Relaxed structures: AlPd on amorphous ZrO2

The learned potential PET-MAD made the oxide and the electrode by melting and quenching. DFT then relaxed the atoms toward forces of 0.1 eV/Å.

A periodic stack of oxide and electrode (Al39O84Pd38Zr42), relaxed in r2SCAN:
203
Lattice="10.5 0 0 0 10.5 0 0 0 26.2267" pbc="T T T"
O 6.398 5.128 0.031
Zr 3.21 2.29 0.099
Zr 0.83 5.777 0.328
Zr 9.178 9.108 0.669
O 7.795 7.444 0.775
Zr 9.811 2.116 0.861
Zr 6.562 0.788 1.094
O 0.257 3.987 1.087
O 3.174 0.073 1.17
O 5.024 2.426 1.249
O 0.004 7.522 1.234
O 0.042 0.16 1.266
O 4.733 7.801 1.301
O 7.767 2.576 1.427
Zr 6.502 4.2 1.855
O 4.6 5.299 1.893
O 7.53 9.631 1.869
O 2.404 2.439 2.017
O 1.867 5.785 2.172
Zr 6.837 7.721 2.493
O 2.331 8.441 2.498
Zr 1.677 10.383 2.54
O 7.381 5.697 2.852
Zr 3.629 6.865 2.906
O 10.165 2.296 2.978
O 5.721 0.676 3.064
Zr 1.106 3.859 3.108
Zr 4.159 2.207 3.289
Zr 0.602 7.33 3.29
O 10.241 5.436 3.556
O 5.773 3.537 3.705
O 8.514 7.817 3.669
O 0.221 9.36 3.658
O 5.269 7.507 3.954
O 2.717 0.775 4.064
O 2.988 3.828 4.096
O 8.411 0.45 4.237
O 2.26 6.819 4.544
Zr 8.621 5.948 4.697
O 8.335 3.96 4.932
Zr 6.433 0.413 4.986
Zr 9.38 2.186 4.955
O 0.687 3.252 5.12
Zr 9.349 9.364 5.212
O 4.787 1.767 5.3
O 10.248 7.36 5.414
O 6.714 5.927 5.62
Zr 6.243 3.758 5.673
O 7.327 9.039 5.685
O 4.883 9.679 5.748
Zr 3.248 0.307 6.028
O 7.311 1.964 6.011
O 1.922 9.35 5.975
Zr 2.534 3.812 6.095
Zr 5.69 7.727 6.07
O 10.116 0.633 6.179
O 4.466 4.318 6.412
Zr 1.735 7.452 6.468
O 3.769 7.275 6.881
O 1.572 5.336 7.037
O 2.641 2.034 7.071
Al 10.055 0.352 7.98
Pd 6.712 6.368 8.331
Pd 8.273 9.145 8.276
Pd 7.823 1.714 8.388
Pd 8.733 4.557 8.446
Al 0.694 4.973 8.558
Al 4.285 6.974 8.62
Al 9.428 7.037 8.609
Pd 4.296 4.454 8.7
Al 3.087 2.13 8.878
Pd 0.754 8.863 8.898
Pd 5.631 9.065 8.873
Al 3.213 10.005 9.24
Al 9.965 2.632 9.366
Al 6.492 3.771 9.423
Pd 5.337 1.093 9.787
Pd 1.133 0.898 10.16
Al 7.754 0.087 10.329
Pd 1.747 3.637 10.349
Al 7.036 7.635 10.287
Pd 0.948 6.479 10.426
Pd 3.331 8.02 10.647
Al 8.952 5.531 10.826
Al 3.412 5.501 10.887
Pd 9.368 8.26 10.927
Pd 7.971 2.679 11.07
Pd 4.617 3.207 11.172
Al 5.271 9.585 11.393
Al 3.386 0.979 11.55
Pd 6.488 5.479 11.577
Al 1.227 9.225 11.604
Al 10.423 2.571 11.981
Pd 9.505 0.243 12.098
Al 0.756 5.096 12.457
Pd 7.116 8.213 12.634
Al 4.737 7.248 12.717
Pd 6.793 0.685 12.762
Al 2.505 3.128 12.87
Al 6.375 3.202 13.112
Pd 8.832 4.577 13.081
Pd 2.126 7.092 13.093
Pd 4.217 4.817 13.237
Al 9.843 7.272 13.204
Pd 3.483 9.492 13.221
Pd 1.426 0.88 13.265
Pd 4.221 1.687 13.937
Al 6.819 5.915 14.029
Al 8.631 1.956 14.094
Al 8.618 9.659 14.119
Pd 0.413 3.336 14.421
Al 1.212 9.106 14.497
Al 5.554 9.838 14.505
Al 2.276 5.219 14.814
Al 9.727 5.529 15.322
Al 4.994 3.767 15.384
Pd 4.606 6.324 15.389
Pd 7 8.032 15.398
Pd 7.618 3.944 15.503
Pd 10.235 0.612 15.64
Al 2.041 1.898 15.639
Pd 6.406 1.408 15.696
Pd 9.794 8.062 15.831
Pd 3.291 10.138 16.077
Pd 2.166 7.442 16.224
Al 9.716 2.977 16.644
Al 8.037 10.191 16.655
Al 4.701 8.227 16.799
Pd 1.22 4.624 16.92
Al 6.595 5.995 16.889
Pd 3.989 2.405 17.14
Al 1.021 9.613 17.262
Al 6.473 3.096 17.487
Al 3.688 4.955 17.488
Pd 8.954 5.3 17.644
Al 5.378 0.14 17.713
Al 0.438 6.868 17.859
Pd 6.88 8.388 18.021
O 6.466 3.175 19.235
O 4.242 5.236 19.304
O 5.204 0.076 19.562
O 0.755 7.036 19.734
Zr 6.393 6.119 19.949
O 3.182 1.891 19.979
O 8.184 5.102 20.01
O 7.898 1.115 20.177
O 6.883 8.026 20.184
Zr 4.667 3.233 20.269
O 1.651 4.619 20.261
Zr 10.209 5.27 20.291
Zr 0.516 9.13 20.404
Zr 2.874 6.378 20.539
O 2.66 8.585 20.544
O 10.069 3.155 20.551
O 1.231 0.444 20.702
Zr 7.992 2.997 20.684
Zr 6.925 10.015 20.762
Zr 3.475 10.435 20.753
O 9.075 9.229 20.964
Zr 1.546 2.657 21.086
O 4.8 6.791 21.247
O 6.159 4.42 21.405
O 3.381 3.829 21.764
O 5.491 2.032 21.915
O 5.136 9.705 22.079
O 9.889 5.616 22.209
O 2.527 6.324 22.5
O 2.963 0.812 22.557
O 0.519 8.46 22.56
O 8.274 2.945 22.713
O 7.516 10.444 22.859
Zr 5.248 7.657 23.019
Zr 9.025 8.989 23.008
O 1.149 3.074 23.062
O 7.309 7.705 23.158
Zr 5.993 3.83 23.351
O 10.017 0.293 23.634
Zr 4.927 0.879 23.573
Zr 2.755 4.411 23.642
Zr 9.621 4.51 23.851
O 7.558 5.035 23.899
O 4.681 5.41 23.866
Zr 1.794 7.637 23.94
O 3.632 8.559 23.869
Zr 1.489 0.652 24.133
Zr 8.345 1.424 24.139
O 4.103 2.863 24.187
O 1.108 5.573 24.447
O 6.419 2.03 24.488
O 3.466 0.619 25.007
O 9.067 8.403 25
O 9.406 2.853 25.131
Zr 7.609 6.711 25.129
O 5.586 7.412 25.097
O 1.546 9.38 25.066
O 9.426 5.707 25.508
O 1.293 1.853 25.711
O 2.977 4.382 25.887
O 2.687 7.108 25.874
O 5.581 10.221 25.908
O 8.399 0.559 26.097
Zr 4.495 5.933 26.143
Zr 3.778 9.171 26.073

A periodic stack of oxide and electrode (Al39O84Pd38Zr42), relaxed in r2SCAN:
203
Lattice="10.5 0 0 0 10.5 0 0 0 26.8112" pbc="T T T"
Zr 1.778 2.963 0.326
O 7.825 9.49 0.283
O 2.312 0.988 0.764
Zr 8.989 2.955 0.797
O 5.011 1.133 0.987
O 0.201 4.39 1.084
O 2.949 6.566 1.247
O 0.032 1.909 1.486
O 8.016 4.628 1.511
O 0.008 6.953 1.477
Zr 8.942 8.413 1.549
Zr 2.076 8.528 1.578
O 7.562 1.697 1.7
O 5.502 5.041 1.656
O 0.292 9.49 1.749
O 3.101 3.381 1.889
Zr 3.589 1.37 2.491
O 3.486 9.741 2.451
Zr 3.73 5.299 2.689
O 7.768 7.282 2.718
Zr 0.018 5.51 2.922
Zr 10.48 0.49 3.102
O 8.555 9.831 3.079
Zr 6.979 5.297 3.196
O 2.332 7.762 3.453
Zr 7.119 0.99 3.633
O 1.824 1.286 3.68
O 1.746 4.962 3.655
O 5.058 6.58 3.692
O 6.069 9.669 3.718
O 5.044 1.551 3.842
O 9.067 4.691 3.985
O 9.108 1.628 4.133
O 6.412 3.689 4.093
O 10.057 7.139 4.319
Zr 4.18 8.723 4.272
Zr 7.399 8.357 4.552
O 3.984 4.553 4.821
O 0.565 9.799 4.769
O 7.266 6.274 5.156
Zr 1.305 7.842 5.25
O 3.105 9.859 5.443
Zr 5.243 2.835 5.542
O 7.053 1.702 5.648
O 0.621 2.809 5.699
Zr 2.059 4.224 5.693
O 3.245 7.166 5.669
O 5.646 8.155 5.693
Zr 1.785 0.87 5.759
Zr 9.199 5.725 5.85
O 3.219 2.358 5.935
Zr 5.005 6.196 5.891
O 8.294 9.524 5.866
O 0.751 5.782 6.044
Zr 9.126 2.143 6.122
O 5.713 4.408 6.809
O 10.37 0.688 6.906
O 8.878 4.036 6.95
O 8.966 7.178 7.26
O 0.905 8.325 7.273
Zr 9.538 9.302 7.343
Pd 7.113 1.852 8.232
Pd 2.828 5.078 8.353
Al 5.491 3.972 8.556
Al 1.451 7.197 8.601
Al 8.484 3.913 8.777
Al 2.859 10.371 8.939
Al 8.806 6.777 9.014
Al 6.12 10.309 9.005
Pd 0.477 1.482 9.084
Al 4.36 6.744 9.187
Pd 4.477 1.728 9.284
Pd 8.405 9.3 9.723
Al 2.432 3.172 9.804
Pd 0.255 4.686 9.826
Pd 6.738 5.766 9.84
Al 8.635 1.26 10.114
Pd 5.712 8.375 10.338
Pd 2.747 8.382 10.444
Pd 0.003 7.415 10.73
Al 0.328 9.893 10.714
Pd 6.888 3.114 10.831
Pd 4.451 4.701 10.871
Al 2.218 5.933 10.936
Pd 2.232 0.981 11.1
Al 8.676 4.859 11.306
Al 0.203 2.634 11.362
Al 7.713 7.532 11.445
Al 4.363 10.136 11.393
Pd 6.707 0.315 11.519
Al 4.51 2.306 11.701
Al 4.422 7.044 12.135
Pd 2.451 3.765 12.381
Pd 9.001 9.396 12.442
Pd 8.706 1.782 12.645
Pd 6.542 5.426 12.712
Al 0.413 5.213 12.775
Al 0.576 8.211 13.206
Pd 2.913 9.316 13.221
Pd 9.025 6.59 13.283
Pd 6.138 8.468 13.256
Al 6.578 2.77 13.397
Al 2.457 1.387 13.509
Pd 5.049 0.736 13.694
Al 4.386 4.752 13.746
Pd 2.447 6.433 13.783
Pd 0.365 2.949 13.865
Al 7.453 0.001 14.137
Pd 0.402 0.124 14.16
Al 8.683 4.38 14.441
Al 6.96 6.77 14.931
Al 4.079 7.848 14.974
Al 9.27 1.685 15.188
Pd 3.845 2.67 15.246
Al 1.941 4.402 15.168
Pd 8.721 8.629 15.181
Pd 6.264 4.237 15.421
Al 0.023 6.474 15.373
Al 3.494 0.027 15.628
Pd 1.531 8.565 15.565
Al 5.966 1.586 15.973
Al 1.436 1.819 16.021
Pd 5.79 9.432 15.999
Pd 10.213 3.819 16.412
Al 10.415 10.085 16.668
Pd 7.996 0.416 16.794
Al 4.236 4.648 16.771
Pd 8.211 5.677 16.861
Pd 5.351 6.778 16.872
Al 7.92 3.114 17.016
Pd 2.418 6.393 16.954
Pd 9.88 7.774 17.515
Al 7.396 8.191 17.545
Pd 2.257 3.56 17.609
Pd 2.178 0.099 17.781
Al 4.11 8.84 17.78
Al 0.26 5.5 18.049
Al 1.485 8.312 18.404
O 7.243 8.227 19.446
O 4.369 8.874 19.537
O 0.7 5.004 19.697
Zr 9.153 7.965 20.091
O 3.433 4.143 20.227
O 1.678 7.87 20.203
O 5.752 2.449 20.357
Zr 2.562 5.891 20.427
O 8.618 3.393 20.497
Zr 2.649 9.583 20.84
Zr 5.761 8.39 20.925
O 9.414 9.587 21.099
Zr 3.999 2.576 21.243
O 2.482 1.135 21.287
Zr 10.127 4.327 21.283
O 9.41 6.329 21.309
O 4.251 6.781 21.426
Zr 7.071 2.974 21.724
O 4.299 9.574 21.944
O 6.839 6.92 22.015
O 6.78 9.833 21.98
O 1.624 5.395 22.1
O 1.482 9.552 22.636
O 0.396 3.028 22.705
O 5.693 4.24 22.662
O 5.256 1.744 22.785
Zr 8.666 10.176 22.89
O 8.083 1.706 22.959
O 8.611 4.293 22.993
Zr 1.642 1.16 23.215
O 2.982 3.034 23.162
Zr 5.169 6.242 23.177
Zr 8.474 6.337 23.196
O 9.259 8.226 23.547
Zr 5.391 10.276 23.549
O 10.258 0.704 23.881
Zr 1.867 4.658 23.997
Zr 0.81 8.029 24.031
O 5.228 8.141 24.046
O 2.491 6.978 24.126
O 10.463 5.963 24.203
O 3.176 0.34 24.304
Zr 9.376 2.761 24.31
Zr 4.787 3.037 24.463
O 3.999 5.108 24.531
O 7.289 9.878 24.475
O 6.971 6.252 24.552
O 5.488 1.211 25.194
O 0.766 3.005 25.213
O 6.207 3.716 25.725
Zr 6.754 8.212 25.653
O 3.352 2.629 25.879
O 8.945 4.346 25.883
O 0.492 7.901 25.935
O 8.444 1.804 25.976
Zr 3.391 6.786 26.025
O 1.838 5.252 26.054
Zr 3.748 0.336 26.28
O 5.424 9.575 26.299
Zr 10.291 5.932 26.398
O 5.384 6.794 26.478
O 2.974 8.767 26.539
Zr 6.795 0.722 26.747
Zr 6.8 5.257 26.703
O 8.288 6.96 26.687

A periodic stack of oxide and electrode (Al39O84Pd38Zr42), relaxed in r2SCAN:
203
Lattice="10.5 0 0 0 10.5 0 0 0 26.2151" pbc="T T T"
O 5.594 5.63 0.134
O 2.977 2.408 0.161
Zr 7.591 2.424 0.242
Zr 3.841 4.423 0.217
O 9.537 3.457 0.252
O 1.627 8.477 0.525
O 0.845 1.011 0.753
O 9.591 9.064 0.844
O 6.132 0.464 1.025
O 8.633 0.83 0.959
O 2.853 6.026 1.113
O 7.898 6.199 1.154
O 3.41 10.48 1.297
O 0.138 6.085 1.597
Zr 5.906 6.948 1.64
O 1.339 3.592 1.756
O 4.525 8.35 1.926
O 7.184 8.603 1.887
O 7.469 3.367 2.064
Zr 2.453 1.79 2.173
Zr 9.747 4.057 2.233
O 4.038 4.075 2.349
Zr 9.989 0.173 2.357
Zr 9.099 7.403 2.364
Zr 2.482 8.752 2.357
O 4.402 1.59 2.814
Zr 5.348 10.163 2.815
O 1.524 0.143 3.047
Zr 2.269 5.194 3.002
O 10.012 2.187 3.162
Zr 5.757 3.037 3.151
O 0.122 8.634 3.178
O 8.764 5.467 3.322
O 5.873 6.278 3.492
O 2.375 7.125 3.635
O 6.611 1.174 3.768
O 3.686 9.721 3.919
O 0.46 4.546 4.084
O 8.959 10.304 4.087
O 2.266 2.362 4.293
O 8.528 7.58 4.51
O 6.212 9.212 4.644
O 5.52 3.476 5.026
O 2.967 5.09 5.027
Zr 0.239 2.622 5.122
Zr 6.372 7.211 5.133
Zr 2.482 0.26 5.154
Zr 9.326 5.596 5.208
Zr 10.21 8.934 5.247
Zr 7.427 0.171 5.285
O 0.451 0.644 5.565
O 9.008 3.571 5.711
O 0.278 6.916 5.72
O 1.778 8.914 5.742
O 7.332 5.565 5.922
Zr 2.412 6.93 5.893
Zr 3.525 3.269 5.963
O 4.522 7.339 6.121
O 3.674 1.301 6.294
O 8.664 9.419 6.583
O 7.234 1.607 6.734
O 1.48 3.326 6.717
Zr 6.94 3.741 6.799
O 4.894 3.727 7.407
Al 4.907 7.56 7.877
Al 0.941 4.045 8.285
Al 8.279 8.881 8.284
Al 7.871 1.414 8.418
Pd 7.304 6.586 8.381
Pd 2.034 6.349 8.704
Pd 8.805 3.777 9.013
Al 9.903 6.088 9.109
Al 4.623 3.779 9.161
Pd 10.089 0.105 9.43
Pd 3.512 8.822 9.492
Al 5.02 0.341 9.655
Al 2.074 0.357 9.657
Pd 4.641 6.109 9.729
Al 0.924 8.38 9.777
Pd 6.371 2.448 10.246
Pd 7.4 10.287 10.154
Pd 0.718 2.573 10.317
Al 6.885 4.977 10.309
Al 6.239 8.002 10.354
Al 2.433 4.576 10.603
Pd 9.004 7.939 10.553
Pd 3.501 2.196 10.654
Al 8.748 1.924 10.884
Al 9.737 4.378 11.352
Al 3.122 7.166 11.351
Pd 0.683 6.373 11.606
Al 9.485 10.011 11.842
Al 3.981 9.778 11.91
Al 1.625 1.093 12.238
Al 6.301 0.886 12.309
Al 5.065 3.657 12.303
Pd 5.731 6.299 12.269
Pd 1.528 9.053 12.259
Pd 7.576 3.776 12.506
Al 8.175 6.416 12.455
Pd 7.168 8.909 12.617
Pd 9.857 2.082 13.032
Al 1.271 3.786 13.058
Pd 3.181 5.283 13.072
Pd 3.89 1.374 13.254
Pd 9.743 8.022 13.617
Pd 3.874 7.922 13.652
Pd 9.731 5.031 13.932
Al 1.531 7.086 14.057
Al 0.119 10.306 14.18
Pd 6.155 2.12 14.459
Al 6.317 7.464 14.539
Pd 5.436 9.914 14.535
Pd 5.851 4.894 14.647
Al 2.746 10.018 14.599
Al 7.792 0.177 14.699
Pd 1.554 1.945 14.71
Al 3.675 3.388 14.788
Al 8.355 3.15 14.858
Al 3.875 6.168 15.513
Pd 1.616 4.889 15.584
Pd 9.685 1.272 15.862
Al 10.037 6.636 15.865
Pd 8.223 8.504 16.078
Pd 0.731 8.826 16.124
Pd 3.749 1.219 16.264
Al 7.671 5.625 16.257
Pd 3.532 8.751 16.628
Pd 6.749 3.357 16.847
Pd 9.642 4.111 16.796
Pd 5.727 6.961 16.92
Al 5.926 9.444 16.959
Al 1.713 2.808 17.116
Pd 4.02 4.035 17.096
Al 1.92 6.864 17.191
Pd 7.695 0.534 17.643
Al 1.964 0.05 17.707
Al 9.707 9.672 17.848
Al 5.425 1.52 17.92
Pd 10.387 1.74 18.476
Al 8.204 2.868 18.667
O 1.688 6.525 18.947
O 2.322 10.044 19.507
O 4.862 1.379 19.629
O 4.362 4.514 19.604
O 9.919 8.793 19.576
Zr 4.381 9.731 19.805
O 7.348 3.659 20.061
Zr 3.313 6.083 20.222
O 9.753 5.269 20.413
Zr 0.273 7.024 20.378
O 4.492 7.714 20.386
Zr 0.571 0.083 20.485
Zr 5.301 3.113 20.624
Zr 0.312 3.422 20.694
O 7.2 6.846 20.792
Zr 8.015 8.908 20.839
O 6.197 9.7 20.822
O 1.792 4.751 21.28
O 1.28 1.823 21.381
Zr 8.014 4.949 21.515
O 1.874 7.475 21.452
O 9.143 0.031 21.657
O 3.922 10.415 21.827
O 9.515 7.651 21.889
O 3.971 2.906 22.145
O 9.279 3.191 22.13
O 4.098 5.818 22.115
O 6.223 4.281 22.227
Zr 5.732 6.99 22.245
O 1.369 10.017 22.309
O 6.678 1.576 22.419
O 7.261 8.773 22.792
Zr 2.609 1.201 22.872
Zr 5.654 10.218 22.975
Zr 8.774 1.344 23.163
O 4.551 8.327 23.172
Zr 2.446 8.459 23.187
Zr 2.705 4.705 23.272
O 7.524 6.18 23.324
O 1.861 2.883 23.805
Zr 5.749 2.969 23.822
Zr 9.001 7.874 23.846
O 4.505 1.286 23.98
O 2.394 6.609 24.118
O 4.323 4.346 24.411
O 0.587 8.253 24.375
O 10.399 1.417 24.492
O 9.056 9.806 24.554
O 2.435 10.308 24.584
O 7.44 1.209 24.771
O 7.425 3.803 24.789
O 9.676 6.226 25.049
O 5.683 9.798 25.058
Zr 7.674 5.715 25.447
O 7.497 7.808 25.353
O 1.812 4.666 25.456
Zr 0.464 10.007 25.486
Zr 0.926 2.79 25.72
Zr 1.116 6.626 25.911
Zr 4.486 0.731 25.988
O 5.482 2.682 26.093
Zr 7.545 9.72 26.171

A periodic stack of oxide and electrode (Al39O84Pd38Zr42), relaxed in r2SCAN:
203
Lattice="10.5 0 0 0 10.5 0 0 0 25.8535" pbc="T T T"
Zr 7.05 8.687 0.04
O 8.461 3.078 0.087
Zr 7.628 5.269 0.08
O 7.965 10.493 0.068
Zr 6.639 1.717 0.245
Zr 4.175 5.78 0.446
O 2.162 6.005 0.416
O 10.281 1.375 0.917
O 0.374 3.857 1.096
O 8.156 7.227 1.104
O 2.438 0.026 1.235
O 3.869 7.873 1.168
O 10.212 9.273 1.436
O 5.199 1.413 1.722
O 0.141 6.605 1.651
O 3.375 4.149 1.795
O 6.153 9.084 1.941
Zr 9.26 2.96 2.139
O 7.946 4.594 2.102
O 5.423 5.992 2.144
O 7.662 1.607 2.157
Zr 1.549 5.241 2.239
Zr 0.858 0.324 2.384
Zr 9.348 7.845 2.685
Zr 3.976 2.504 2.876
Zr 4.656 7.755 3.077
Zr 6.604 0.162 3.196
O 2.174 1.695 3.374
O 2.693 6.62 3.41
O 10.078 1.63 3.594
O 0.034 4.228 3.61
Zr 6.595 5.109 3.565
O 5.467 3.457 3.912
O 8.354 9.323 3.885
O 0.503 9.607 4.048
O 7.921 6.67 4.059
O 3.416 9.017 4.174
O 5.038 0.962 4.342
O 10.442 6.97 4.295
O 5.895 8.946 4.449
O 2.804 3.842 4.686
O 5.211 6.323 4.74
Zr 1.037 2.786 4.804
Zr 1.724 8.034 4.774
O 7.648 1.085 4.934
O 7.82 4.071 4.955
Zr 9.505 0.224 5.22
Zr 9.404 5.35 5.183
Zr 6.258 2.419 5.639
Zr 7.475 8.095 5.591
Zr 3.781 5.253 5.742
Zr 4.545 9.866 5.831
O 0.464 1.332 6.034
O 2.249 6.559 6.135
O 0.172 4.171 6.253
O 5.178 3.951 6.514
O 8.738 9.328 6.552
O 8.662 6.533 6.685
O 5.133 1.067 6.827
O 5.996 8.668 6.905
Pd 1.863 9.667 6.991
Al 2.21 7.25 7.819
Al 0.471 3.915 8.01
Pd 9.641 1.67 8.268
Al 5.204 4.099 8.326
Al 9.292 6.499 8.432
Al 9.008 9.679 8.371
Al 4.88 1.005 8.594
Pd 2.818 3.633 8.7
Al 5.931 8.627 8.726
Al 7.434 2.674 8.794
Pd 4.343 6.348 8.761
Pd 3.496 9.185 9.047
Pd 0.415 8.273 9.202
Al 0.822 0.187 9.44
Pd 1.132 5.657 9.688
Pd 7.11 0.266 9.841
Pd 9.182 4.226 9.769
Al 6.892 5.571 9.903
Pd 8.113 7.975 10.028
Pd 2.871 1.257 10.101
Pd 5.384 2.559 10.403
Al 1.197 3.247 10.615
Al 9.358 1.771 10.695
Al 3.065 7.305 10.81
Al 4.811 10.213 10.934
Pd 5.606 7.501 10.978
Pd 3.746 4.726 11.077
Pd 9.702 9.873 11.312
Al 9.496 6.235 11.42
Al 7.384 3.292 11.756
Al 2.163 9.879 11.78
Pd 0.85 7.772 11.902
Al 7.188 9.353 12.043
Al 1.688 5.379 12.223
Al 3.457 2.349 12.281
Pd 0.885 1.45 12.371
Pd 9.795 3.867 12.563
Pd 7.301 5.751 12.565
Pd 8.462 1.26 12.94
Al 4.709 6.216 12.942
Pd 5.736 0.85 12.966
Pd 4.313 8.833 12.973
Pd 5.419 3.765 13.141
Pd 8.823 8.023 13.517
Al 2.309 7.635 13.934
Al 10.285 10.035 13.881
Al 1.33 3.286 14.03
Pd 0.28 6.009 14.105
Pd 2.248 10.186 14.314
Pd 3.087 4.925 14.4
Al 6.7 7.332 14.559
Al 7.408 10.151 14.585
Pd 3.795 2.153 14.714
Al 8.499 5.082 14.71
Al 6.662 2.366 14.837
Al 9.401 2.416 14.868
Al 4.657 10.316 15.008
Al 5.591 4.869 15.431
Pd 4.372 7.153 15.421
Pd 1.007 1.477 15.802
Pd 0.508 8.213 15.79
Al 1.992 6.194 16.209
Al 8.6 8.472 16.269
Pd 0.341 4.242 16.38
Al 2.846 8.845 16.46
Pd 6.169 8.995 16.474
Al 2.681 3.266 16.595
Pd 7.944 3.537 16.725
Pd 7.41 6.281 16.795
Pd 8.232 0.624 16.966
Pd 3.402 0.622 17.134
Pd 5.238 2.958 17.094
Al 0.134 10.108 17.221
Al 9.935 6.37 17.263
Al 5.76 0.623 17.665
Al 10.003 2.316 17.664
O 0.502 9.83 18.999
O 10.379 6.456 19.106
O 7.214 5.78 19.161
O 0.388 2.522 19.272
Zr 7.019 3.758 19.391
O 5.831 10.334 19.358
O 5.064 7.69 19.487
Zr 7.882 0.131 19.631
O 3.067 0.948 19.631
O 2.553 7.676 19.654
Zr 0.239 4.526 19.836
O 4.984 4.124 19.89
Zr 3.92 9.453 20.009
Zr 0.607 8.141 20.062
Zr 3.965 6.105 20.241
Zr 6.957 7.288 20.242
O 8.479 8.728 20.236
O 7.4 1.954 20.31
Zr 0.978 0.88 20.397
O 2.365 4.61 20.402
O 8.836 4.226 20.489
Zr 3.725 2.658 20.626
O 9.55 0.686 20.989
O 2.04 9.64 21.203
O 5.614 6.25 21.528
O 1.866 2.152 21.695
O 0.219 5.124 21.834
O 4.596 9.03 21.871
O 7.168 10.331 21.93
O 4.603 1.413 21.986
O 3.146 6.699 22.033
O 8.12 6.886 22.016
O 0.132 8.317 22.039
O 7.001 3.547 22.186
Zr 8.142 1.72 22.332
O 3.756 3.709 22.485
Zr 8.593 4.913 22.519
Zr 8.674 8.889 22.608
Zr 2.052 5.039 22.703
Zr 2.258 8.465 23.004
Zr 5.4 10.441 23.207
O 9.384 3.088 23.277
O 9.199 0.168 23.535
Zr 5.4 6.928 23.469
Zr 2.68 1.899 23.617
Zr 5.518 3.601 23.703
O 6.692 8.595 23.74
O 1.373 6.632 23.792
O 3.184 10.339 23.783
O 6.72 1.649 23.94
O 6.989 5.287 23.889
O 1.656 3.717 24.202
O 4.316 5.303 24.292
O 3.836 7.938 24.307
O 0.905 1.278 24.528
O 4.32 2.198 24.677
O 9.225 8.332 24.693
O 9.479 5.427 24.886
O 1.318 8.91 24.964
Zr 10.443 3.025 25.104
Zr 10.07 10.263 25.315
Zr 0.29 6.987 25.439
O 5.365 10.143 25.358
O 6.014 6.804 25.576
O 6.028 3.839 25.842
Zr 3.446 9.448 25.796
